Relaxed structures from a DFT study of a free-standing (010) film of 5 cation layers cut from polar orthorhombic (Pca21) ZrO2; polar axis c, bare

They can include metastable forms, forms that only their symmetry keeps from distorting, and reference structures, such as a clean host or a free molecule. Many lattices were held, and may come from another functional. Learned potentials proposed many of the starting structures, and made any amorphous part.

A film (20 O and 10 Zr atoms), relaxed in r2SCAN+rVV10:
30
Lattice="5.0847 0 0 0 5.2732 0 0 0 26.5" pbc="T T F"
O 2.58 4.354 7.006
O 0.019 1.599 7.224
Zr 3.807 3.05 7.906
Zr 1.349 0.33 8.132
O 2.624 1.796 8.902
O 0.154 4.008 8.995
O 2.611 4.441 9.549
O 0.348 1.236 9.881
Zr 1.57 2.804 10.582
Zr 4.159 5.112 10.663
O 3.469 3.158 11.455
O 0.721 4.392 11.736
O 3.297 0.732 12.239
O 0.939 1.929 12.376
Zr 1.607 0.07 13.306
Zr 4.153 2.417 13.264
O 2.988 3.98 14.018
O 0.149 0.922 14.469
O 0.292 3.604 14.742
O 2.719 1.229 14.866
Zr 4.009 4.887 15.711
Zr 1.274 2.244 15.956
O 2.646 3.64 16.613
O 4.89 1.139 16.92
O 5.052 3.862 17.503
O 2.249 1.296 17.704
Zr 3.572 2.688 18.416
Zr 0.91 0.097 18.576
O 2.361 4.013 19.288
O 4.792 1.385 19.494

A film (20 O and 10 Zr atoms), relaxed in r2SCAN+rVV10:
30
Lattice="5.0847 0 0 0 5.2732 0 0 0 26" pbc="T T F"
O 4.607 0.798 6.998
O 2.065 1.789 6.998
Zr 1.183 0.319 7.989
Zr 3.725 2.267 7.992
O 5.034 3.821 8.82
O 2.491 4.037 8.816
O 0.008 1.304 9.424
O 2.55 1.278 9.422
Zr 1.249 2.842 10.263
Zr 3.792 5.017 10.262
O 3.158 3.273 11.209
O 0.618 4.573 11.228
O 3.178 0.616 12.027
O 0.642 1.939 12.025
Zr 1.266 0.167 12.994
Zr 3.813 2.411 12.963
O 5.066 3.881 13.882
O 2.537 3.958 13.916
O 2.55 1.339 14.364
O 5.068 1.295 14.385
Zr 1.303 2.805 15.278
Zr 3.84 5.018 15.309
O 0.724 4.77 16.061
O 3.169 3.291 16.317
O 3.057 0.576 17.109
O 0.707 2.656 17.279
Zr 1.624 4.527 17.941
Zr 4.082 2.005 18.074
O 0.294 0.417 18.775
O 2.925 3.282 19.002

A film (20 O and 10 Zr atoms), relaxed in r2SCAN+rVV10:
30
Lattice="5.0847 0 0 0 5.2732 0 0 0 26" pbc="T T F"
O 2.896 0.815 6.981
O 0.354 1.719 6.982
Zr 1.287 0.284 7.996
Zr 3.828 2.248 7.996
O 0.008 3.907 8.825
O 2.55 3.899 8.818
O 2.457 1.252 9.436
O 5 1.28 9.436
Zr 1.24 2.82 10.272
Zr 3.784 4.991 10.275
O 3.146 3.247 11.229
O 0.608 4.555 11.249
O 3.177 0.597 12.039
O 0.639 1.917 12.034
Zr 1.265 0.151 13.009
Zr 3.812 2.393 12.979
O 2.538 3.943 13.932
O 5.066 3.863 13.898
O 2.552 1.324 14.379
O 5.07 1.277 14.398
Zr 1.304 2.791 15.292
Zr 3.84 5.003 15.325
O 0.724 4.754 16.077
O 3.166 3.279 16.334
O 3.06 0.562 17.127
O 0.706 2.639 17.294
Zr 1.628 4.508 17.955
Zr 4.088 1.986 18.096
O 0.298 0.4 18.792
O 2.927 3.264 19.019

A film (20 O and 10 Zr atoms), relaxed in r2SCAN+rVV10:
30
Lattice="5.0847 0 0 0 5.2732 0 0 0 26.3" pbc="T T F"
O 0.42 1.297 6.977
O 4.732 3.937 6.989
Zr 4.189 2.321 8.015
Zr 0.967 4.961 8.016
O 2.63 1.039 8.847
O 2.515 3.662 8.831
O 0.027 0.874 9.46
O 0.036 3.502 9.48
Zr 1.539 2.256 10.298
Zr 3.614 4.897 10.292
O 2.227 0.591 11.387
O 2.865 3.27 11.412
O 4.739 4.873 12.018
O 0.336 2.156 12.057
Zr 1.165 0.56 13.148
Zr 4.066 3.177 13.116
O 2.508 2.025 13.839
O 0.283 4.322 14.334
O 2.778 4.526 14.525
O 0.084 1.656 14.717
Zr 1.615 3.036 15.51
Zr 4.133 0.169 15.816
O 2.822 1.661 16.441
O 0.146 3.931 16.763
O 2.672 4.136 17.299
O 0.033 1.165 17.531
Zr 3.809 2.575 18.22
Zr 1.215 5.091 18.408
O 2.532 1.306 19.104
O 5.068 3.821 19.323
